Relaxed surfaces of AgInTe2 (I-42d)

Miller indices refer to the conventional cell with roughly a = 6.4 Å, c = 12.6 Å. A slab's termination, or an adsorbate's site, needn't be the most stable one. Unless it was free, the lattice is the bulk crystal's, which may come from another functional.

A (101) slab (6 Ag, 6 In and 12 Te atoms), relaxed in r2SCAN+rVV10 with the first 12 atoms held:
24
Lattice="6.4747 0 0 -3.2373 7.1557 0 0 0 31.0243" pbc="T T F"
In 0 1.381 11.531
Te 1.619 6.37 12.276
Ag 3.237 4.226 12.974
Te 1.645 2.071 13.696
Ag 0 7.072 14.418
Te -1.619 4.929 15.116
In 0 2.762 15.861
Te 4.83 0.607 16.583
In 3.237 5.607 17.305
Te 1.619 3.44 18.05
Ag 3.237 1.297 18.748
Te -1.592 6.298 19.47
Te 1.134 4.935 7.545
Ag 3.149 6.406 8.355
Ag 2.869 3.506 9.035
Te 1.753 0.841 9.385
In 0.104 5.715 9.992
Te -1.593 3.598 10.837
Ag 0.187 4.311 20.287
Te 5.026 2.05 20.752
In 3.241 6.927 21.68
In 2.82 2.526 22.324
Te 1.517 4.93 22.626
Te 1.755 0.452 23.716

A (110) slab (6 Ag, 6 In and 12 Te atoms), relaxed in r2SCAN+rVV10:
24
Lattice="7.854 0 0 -2.5163 7.4399 0 0 0 25.8831" pbc="T T F"
Te 4.003 2.783 6.702
Te -1.276 6.525 7.231
In 3.621 0.388 7.871
Ag 6.142 3.851 7.974
Ag 3.016 3.466 9.16
Te 2.721 6.312 9.532
In 5.304 7.416 9.548
Te 0.221 2.781 9.591
Te 4.065 2.774 11.678
Ag 1.428 7.428 11.74
In -1.137 3.711 11.873
Te -1.196 6.522 11.857
In 2.79 3.711 14.01
Te 2.731 6.522 14.026
Ag -2.499 7.428 14.143
Te 0.138 2.774 14.205
Te 4.148 2.781 16.292
In 1.377 7.416 16.335
Te -1.206 6.312 16.352
Ag -0.911 3.466 16.723
Ag 2.215 3.851 17.909
In 7.548 0.388 18.012
Te 2.651 6.525 18.652
Te 0.076 2.783 19.181

A (102) slab (10 Ag, 10 In and 20 Te atoms), relaxed in r2SCAN+rVV10:
40
Lattice="6.4747 0 0 0 18.1819 0 0 0 23.5271" pbc="T T F"
Te 1.539 13.701 6.763
Te 1.507 9.102 6.955
Te 1.713 18.151 7.014
Te 1.594 4.462 7.204
Ag 2.762 6.884 7.831
Ag 2.685 11.433 7.78
In 2.824 15.744 7.917
In 2.902 2.207 8.089
In 0.159 9.137 9.314
Te 5 11.453 9.314
Ag 0.468 13.538 9.284
Ag 0.234 17.988 9.37
In 0.034 4.65 9.534
Te 4.889 6.892 9.537
Te 5.018 15.774 9.583
Te 5.13 2.152 9.659
In 3.433 11.358 11.604
Ag 3.246 2.15 11.724
Te 1.757 4.513 11.764
Ag 3.246 6.875 11.803
Te 1.672 9.154 11.752
Te 1.719 13.603 11.764
Te 1.672 18.053 11.775
In 3.433 15.849 11.923
Te 5.13 6.873 13.869
Te 5.018 11.433 13.944
Te 4.889 2.133 13.99
In 0.034 4.376 13.993
Ag 0.234 9.219 14.157
Ag 0.468 13.668 14.243
Te 5 15.754 14.213
In 0.159 18.07 14.213
In 2.902 6.818 15.438
In 2.824 11.463 15.61
Ag 2.762 2.141 15.696
Ag 2.685 15.774 15.747
Te 1.594 4.563 16.323
Te 1.713 9.056 16.513
Te 1.507 18.105 16.572
Te 1.539 13.506 16.764
